Relaxed surfaces of KCsTiMoN4 (Pca21)

Miller indices refer to the conventional cell with roughly a = 11.9 Å, b = 6.0 Å, c = 16.7 Å. A slab's termination, or an adsorbate's site, needn't be the most stable one. Unless it was free, the lattice is the bulk crystal's, which may come from another functional.

A (101) slab (16 Cs, 16 K, 16 Mo, 64 N and 16 Ti atoms), relaxed in r2SCAN with the first 64 atoms held:
128
Lattice="5.9551 0 0 0 20.537 0 0 0 34.7396" pbc="T T F"
Cs 0.152 6.071 13.034
K 2.924 11.12 13.118
Cs 5.804 16.398 13.117
K 2.924 0.887 13.169
N 3.269 7.357 13.637
N 5.513 2.262 13.665
N 5.638 13.268 13.846
N 3.417 18.432 13.83
Cs 3.116 4.254 14.31
K 0.064 9.534 14.319
K 0.064 19.766 14.267
Cs 2.84 14.591 14.407
Mo 0.054 2.544 15.431
Mo 3.069 7.704 15.436
Mo 5.901 12.967 15.649
Mo 3.069 18.106 15.623
N 1.628 1.614 15.723
N 0.317 4.345 15.745
N 3.417 9.505 15.722
N 1.291 11.708 15.842
N 1.341 17.476 15.855
N 1.341 7.276 15.953
N 4.276 16.861 16.293
N 4.276 6.659 16.388
N 4.327 12.383 16.43
N 0.442 14.54 16.501
N 3.269 19.687 16.547
N 4.664 1.945 16.555
Ti 2.922 11.108 16.623
Ti 0.095 6.003 16.657
Ti 0.095 16.389 16.824
Ti 3.033 1.009 16.862
Cs 5.804 9.503 17.878
K 3.031 4.32 18.013
K 3.031 14.552 17.962
Cs 0.152 19.83 17.961
N 0.442 5.694 18.509
N 2.686 10.789 18.481
N 2.538 1.327 18.674
N 0.317 16.7 18.69
K 5.891 2.661 19.111
Cs 2.84 7.686 19.154
K 5.891 12.966 19.162
Cs 3.116 18.023 19.251
Mo 5.901 5.977 20.275
Mo 2.886 11.136 20.279
Mo 2.886 1.001 20.467
Mo 0.054 16.399 20.493
N 4.327 5.046 20.567
N 5.638 7.777 20.589
N 2.538 12.937 20.566
N 4.614 0.371 20.699
N 4.664 15.14 20.685
N 4.614 10.709 20.797
N 1.679 20.293 21.137
N 1.679 10.091 21.232
N 1.628 15.815 21.274
N 5.513 17.972 21.345
N 2.686 2.582 21.391
N 1.291 5.377 21.399
Ti 5.861 9.435 21.501
Ti 3.033 14.54 21.467
Ti 2.922 4.441 21.706
Ti 5.861 19.822 21.667
Cs 5.729 2.88 8.22
Cs 0.152 13.098 8.418
K 2.587 7.924 8.683
K 2.806 17.734 8.728
N 2.717 4.05 8.758
N 2.551 14.902 8.949
N 0.456 19.206 8.941
N 0.416 9.786 8.984
Cs 2.763 0.857 9.442
Cs 3.096 11.261 9.578
K 5.774 6.113 9.763
K 5.923 16.425 9.786
Mo 2.874 4.324 10.499
Mo 5.876 19.694 10.55
N 5.658 1.039 10.669
Mo 0.044 9.572 10.706
Mo 2.877 14.698 10.683
N 2.489 6.154 10.839
N 4.58 8.321 10.889
N 4.213 18.856 10.876
N 4.642 3.889 11.025
N 4.668 14.118 10.953
N 1.649 3.232 11.448
N 1.671 13.414 11.387
N 5.459 11.2 11.499
N 2.599 16.364 11.507
N 1.611 8.983 11.573
Ti 5.85 2.593 11.723
Ti 3.011 7.721 11.753
N 1.238 19.149 11.801
Ti 5.855 12.996 11.915
Ti 2.851 18.189 11.988
Cs 5.801 2.717 22.713
K 2.904 7.733 22.736
Cs 0.129 12.911 22.671
K 2.855 17.969 22.733
N 5.545 9.142 23.399
N 3.259 14.2 23.372
N 3.37 4.853 23.569
N 5.697 20.126 23.582
Cs 3.069 11.047 24.168
Cs 2.875 0.891 24.281
K 0.095 5.987 24.315
K 0.011 16.332 24.468
Mo 0.026 9.3 25.141
Mo 3.038 14.477 25.128
Mo 3.084 4.407 25.3
Mo 5.912 19.789 25.328
N 1.625 8.365 25.4
N 3.269 16.294 25.45
N 1.414 3.599 25.483
N 1.385 18.596 25.51
N 0.234 11.104 25.565
N 1.31 13.95 25.587
N 4.419 3.211 25.783
N 4.325 13.46 26.011
N 4.344 19.019 25.957
N 4.59 8.569 26.119
N 0.31 0.869 26.18
Ti 2.927 17.915 26.221
Ti 0.049 12.799 26.265
Ti 0.1 2.669 26.376
N 3.177 5.917 26.355
Ti 3.004 7.725 26.448

A (100) slab (8 Cs, 8 K, 8 Mo, 32 N and 8 Ti atoms), relaxed in r2SCAN with the first 28 atoms held:
64
Lattice="5.9551 0 0 0 16.757 0 0 0 30.5725" pbc="T T F"
Mo 0.054 9.488 12.451
Ti 3.033 15.787 12.464
N 1.628 8.56 12.751
N 4.664 16.728 12.755
N 0.317 2.397 13.482
N 3.269 6.073 13.503
N 5.513 10.279 14.055
N 2.538 14.999 14.127
Ti 0.095 3.223 15.184
Mo 3.069 5.317 15.171
N 1.679 12.292 15.228
N 4.614 13.048 15.227
K 3.031 1.066 15.317
N 4.276 3.914 15.344
N 1.341 4.669 15.346
K 0.064 7.456 15.318
K 2.924 9.444 15.255
K 5.891 15.835 15.255
Ti 5.861 11.602 15.388
Mo 2.886 13.696 15.401
N 3.417 6.621 16.446
N 0.442 1.9 16.517
N 5.638 10.776 17.091
N 2.686 14.452 17.07
N 4.327 0.181 17.821
N 1.291 8.35 17.817
Mo 5.901 1.11 18.121
Ti 2.922 7.408 18.108
K 0.255 14.638 7.802
N 3.259 14.992 8.141
N 1.667 12.646 9.175
N 4.782 12.631 9.193
Ti 0.253 11.592 9.432
Mo 3.231 13.742 9.356
K 3.382 0.493 9.601
N 5.544 1.961 10.679
N 3.25 14.515 11.033
N 0.278 10.726 11.149
N 1.734 0.224 11.898
N 4.677 8.259 11.944
Mo 0.078 1.107 12.133
Cs 3.133 11.546 12.13
Cs 0.133 5.206 12.224
Cs 0.157 13.889 12.198
Cs 3.127 2.974 12.26
Ti 3.085 7.498 12.363
Ti 2.87 15.876 18.21
Cs 2.828 11.353 18.312
Cs 5.822 13.584 18.348
Cs 2.822 3.168 18.443
Cs 5.798 5.51 18.375
Mo 5.877 9.485 18.439
N 1.278 16.638 18.629
N 4.221 8.603 18.674
N 5.678 2.348 19.423
N 2.705 6.136 19.539
N 0.411 10.34 19.894
K 2.573 8.872 20.971
Ti 5.702 3.213 21.14
Mo 2.724 5.363 21.216
N 1.173 4.253 21.379
N 4.288 4.267 21.397
N 2.697 6.613 22.431
K 5.701 6.26 22.77

A (012) slab (24 Cs, 24 K, 24 Mo, 96 N and 24 Ti atoms), relaxed in r2SCAN with the first 64 atoms held:
192
Lattice="11.8731 0 0 0 20.5585 0 0 0 29.8968" pbc="T T F"
Ti 6.039 4.257 13.044
Ti 11.771 14.536 13.044
Ti 8.759 9.377 13.078
Ti 9.051 19.657 13.078
Ti 0.102 4.147 13.198
Ti 2.822 9.313 13.169
N 1.16 10.242 13.222
Ti 5.834 14.427 13.198
Ti 3.114 19.592 13.169
N 4.777 20.521 13.222
N 7.741 5.059 13.341
N 10.069 15.338 13.341
N 11.813 2.246 13.376
N 5.996 12.526 13.376
N 4.706 5.536 13.527
N 1.231 15.816 13.527
N 9.338 7.624 13.556
N 8.472 17.904 13.556
N 7.72 0.323 13.659
N 10.09 10.602 13.659
N 1.805 4.692 13.858
N 7.096 9.733 13.938
N 4.132 14.971 13.858
N 10.713 20.012 13.938
N 2.531 7.601 13.953
N 3.405 17.88 13.953
N 5.879 2.666 14.089
N 4.153 10.264 14.134
N 0.058 12.946 14.089
N 1.783 20.543 14.134
N 10.642 5.024 14.248
N 7.167 15.304 14.248
Mo 6.052 0.823 14.26
Mo 9.038 5.956 14.301
Mo 11.758 11.102 14.26
Mo 8.772 16.235 14.301
Mo 0.115 0.717 14.409
Mo 3.101 5.893 14.389
Mo 5.821 10.997 14.409
Mo 2.835 16.173 14.389
Cs 8.964 2.614 15.476
K 0.031 7.618 15.47
Cs 8.845 12.894 15.476
K 5.905 17.897 15.47
K 5.968 7.544 15.575
K 11.842 17.823 15.575
Cs 3.028 2.455 15.701
Cs 2.909 12.734 15.701
N 5.877 0.35 16.044
N 0.06 10.63 16.044
N 8.468 6.105 16.057
N 9.342 16.384 16.057
N 11.815 1.162 16.206
N 3.401 5.738 16.21
N 5.994 11.441 16.206
N 2.535 16.018 16.21
Cs 8.854 9.367 16.606
Cs 8.956 19.646 16.606
K 11.842 4.205 16.841
K 5.905 4.266 16.755
K 0.031 14.546 16.755
K 5.968 14.484 16.841
Cs 2.918 9.191 16.853
Cs 3.019 19.47 16.853
Ti 8.887 2.568 8.277
Ti 6.095 7.762 8.341
Ti 8.923 12.847 8.277
Ti 11.714 18.041 8.341
Ti 2.977 2.506 8.416
N 7.791 8.445 8.438
Ti 2.959 12.786 8.416
N 10.019 18.724 8.438
Ti 0.118 7.697 8.493
Ti 5.819 17.976 8.493
N 4.423 3.594 8.585
N 7.481 3.659 8.637
N 11.831 5.894 8.628
N 1.513 13.873 8.585
N 10.329 13.938 8.637
N 5.979 16.173 8.628
N 4.803 9.002 8.719
N 1.134 19.281 8.719
N 8.564 0.869 8.862
N 9.245 11.148 8.862
N 1.789 8.251 8.968
N 4.148 18.531 8.968
N 10.402 3.212 9.075
N 7.408 13.491 9.075
N 3.274 0.863 9.173
N 1.512 3.271 9.183
N 2.663 11.142 9.173
N 4.425 13.55 9.183
N 5.907 6.199 9.296
N 0.029 16.479 9.296
Mo 5.924 4.325 9.402
Mo 0.012 14.605 9.402
Mo 11.858 4.268 9.536
N 10.701 8.585 9.469
Mo 3.161 9.382 9.525
Mo 9.017 9.402 9.462
Mo 5.952 14.548 9.536
N 7.109 18.864 9.469
Mo 2.775 19.661 9.525
Mo 8.793 19.681 9.462
K 5.883 0.866 10.251
K 11.779 0.871 10.277
K 0.053 11.145 10.251
K 6.031 11.15 10.277
Cs 8.902 6.029 10.473
Cs 8.907 16.308 10.473
Cs 2.97 5.901 10.647
Cs 2.967 16.18 10.647
N 5.9 3.834 11.126
N 8.407 9.475 11.149
N 0.036 14.114 11.126
N 9.402 19.754 11.149
N 11.798 4.616 11.297
N 3.396 9.179 11.29
N 6.011 14.895 11.297
N 2.541 19.459 11.29
Cs 8.954 2.524 11.847
Cs 8.856 12.804 11.847
Cs 3.02 2.368 12.049
Cs 2.917 12.647 12.049
K 11.802 7.712 12.122
K 5.867 7.774 12.059
K 6.008 17.991 12.122
K 0.07 18.053 12.059
N 1.037 6.689 17.944
N 4.9 16.968 17.944
Ti 6.007 0.739 17.963
Ti 8.702 5.925 18.007
Ti 11.803 11.018 17.963
Ti 9.108 16.204 18.007
Ti 0.066 0.674 18.11
Ti 2.744 5.877 18.059
Ti 5.87 10.953 18.11
Ti 3.193 16.156 18.059
N 6.013 9.073 18.203
N 11.796 19.352 18.203
N 7.657 1.572 18.299
N 10.153 11.851 18.299
N 9.331 4.191 18.435
N 8.479 14.471 18.435
N 4.686 1.996 18.459
N 1.251 12.275 18.459
N 9.942 7.165 18.671
N 7.868 17.444 18.671
N 2.524 4.167 18.834
N 7.022 6.218 18.812
N 3.413 14.446 18.834
N 10.788 16.497 18.812
N 1.723 1.174 18.876
N 4.214 11.453 18.876
N 0.081 9.457 19.038
N 5.855 19.736 19.038
N 3.99 6.874 19.074
Mo 11.72 7.561 19.139
N 1.946 17.153 19.074
Mo 6.089 17.84 19.139
N 10.617 1.509 19.191
Mo 8.992 2.512 19.234
N 7.193 11.789 19.191
Mo 8.818 12.791 19.234
Mo 3.061 2.417 19.331
Mo 5.75 7.557 19.299
Mo 2.875 12.697 19.331
Mo 0.186 17.837 19.299
K 11.848 4.204 19.947
K 5.961 14.483 19.947
K 5.944 4.091 19.96
K 11.866 14.37 19.96
Cs 8.785 9.416 20.392
Cs 9.024 19.695 20.392
Cs 2.643 9.144 20.711
Cs 3.294 19.423 20.711
N 0.144 6.971 20.781
N 5.793 17.25 20.781
N 8.403 2.759 20.887
N 9.407 13.038 20.887
N 5.954 8.029 20.99
N 11.856 18.308 20.99
K 6.036 1.217 21.085
N 3.365 2.388 21.08
K 11.774 11.496 21.085
N 2.572 12.667 21.08
K 0.378 0.58 21.26
K 5.558 10.86 21.26
Cs 8.889 5.795 21.414
Cs 8.92 16.074 21.414
Cs 2.943 5.48 21.637
Cs 2.993 15.76 21.637

A (010) slab (16 Cs, 16 K, 16 Mo, 64 N and 16 Ti atoms), relaxed in r2SCAN with the first 56 atoms held:
128
Lattice="11.8731 0 0 0 16.757 0 0 0 28.5766" pbc="T T F"
N 4.706 6.478 12.362
N 1.231 14.857 12.362
N 7.741 5.981 12.487
N 10.069 14.36 12.487
K 5.905 0.922 12.74
Cs 8.956 3.005 12.652
Ti 6.039 5.155 12.709
Mo 9.038 7.269 12.75
K 0.031 9.301 12.74
Cs 8.854 11.384 12.652
Ti 11.771 13.534 12.709
Mo 8.772 15.647 12.75
K 11.842 0.922 12.868
Ti 0.102 5.155 12.898
Mo 3.101 7.269 12.858
K 5.968 9.301 12.868
Ti 5.834 13.534 12.898
Mo 2.835 15.647 12.858
Cs 3.019 3.005 12.955
Cs 2.918 11.384 12.955
N 1.805 5.981 13.121
N 4.132 14.36 13.121
N 10.642 6.478 13.246
N 7.167 14.857 13.246
N 9.342 0.029 14.095
N 11.813 3.709 14.145
N 8.468 8.407 14.095
N 5.996 12.088 14.145
N 3.401 8.197 14.432
N 2.535 16.576 14.432
N 5.879 4.465 14.483
N 0.058 12.843 14.483
N 4.777 1.758 15.342
N 1.16 10.136 15.342
N 7.72 2.305 15.49
N 10.09 10.684 15.49
Cs 8.964 5.226 15.643
Cs 8.845 13.604 15.643
Ti 9.051 0.97 15.726
Mo 6.052 3.061 15.69
K 5.905 7.313 15.728
Ti 8.759 9.349 15.726
Mo 11.758 11.44 15.69
K 0.031 15.691 15.728
Ti 3.114 0.97 15.837
K 11.842 7.313 15.835
Ti 2.822 9.349 15.837
K 5.968 15.691 15.835
Mo 0.115 3.061 15.873
Cs 3.028 5.226 15.919
Mo 5.821 11.44 15.873
Cs 2.909 13.604 15.919
N 1.783 2.305 16.073
N 4.153 10.684 16.073
N 10.713 1.758 16.221
N 7.096 10.136 16.221
Cs 3.1 4.043 7.699
Cs 2.837 12.421 7.699
Cs 8.988 4.479 7.786
Cs 8.821 12.857 7.786
N 0.04 4.059 8.374
N 5.897 12.437 8.374
N 5.979 4.558 8.715
N 11.831 12.936 8.715
N 4.79 1.831 9.288
N 1.146 10.209 9.288
N 7.861 2.456 9.502
N 9.948 10.834 9.502
Mo 0.152 3.127 9.842
Mo 6.106 3.16 9.759
Mo 5.784 11.505 9.842
Mo 11.704 11.538 9.759
Ti 9.021 1.117 9.87
N 1.892 2.345 9.921
Ti 8.789 9.496 9.87
N 4.044 10.723 9.921
Ti 3.265 1.164 9.995
N 10.751 1.653 9.954
Ti 2.672 9.542 9.995
N 7.058 10.031 9.954
K 11.868 6.863 10.14
K 6.189 6.954 10.063
K 5.942 15.241 10.14
K 11.62 15.333 10.063
N 9.329 8.216 11.146
N 8.48 16.595 11.146
N 11.782 4.333 11.228
N 6.028 12.712 11.228
N 3.438 0.054 11.508
N 5.918 3.66 11.543
N 2.499 8.433 11.508
N 0.018 12.038 11.543
N 11.817 4.457 17.104
N 9.379 8.16 17.057
N 5.993 12.835 17.104
N 8.431 16.538 17.057
N 5.85 3.761 17.428
N 2.595 8.258 17.357
N 0.087 12.139 17.428
N 3.342 16.636 17.357
N 7.207 6.449 18.37
N 10.603 14.827 18.37
Cs 8.802 2.817 18.595
Ti 5.876 5.25 18.579
Mo 8.876 7.334 18.643
Cs 9.007 11.195 18.595
Ti 0.061 13.628 18.579
Mo 8.934 15.712 18.643
Ti 11.732 5.238 18.8
N 4.326 6.133 18.849
Ti 6.078 13.617 18.8
N 1.611 14.511 18.849
Cs 3.061 2.791 18.884
Mo 2.8 7.317 18.947
Cs 2.875 11.17 18.884
Mo 3.137 15.695 18.947
N 10.171 6.049 19.211
N 7.638 14.427 19.211
N 1.242 6.267 19.32
N 4.695 14.646 19.32
N 9.104 0.166 19.894
N 8.706 8.544 19.894
K 5.884 8.333 20.02
K 0.053 16.712 20.02
N 2.894 0.108 20.209
N 3.043 8.487 20.209
K 11.568 8.055 20.646
K 6.242 16.433 20.646
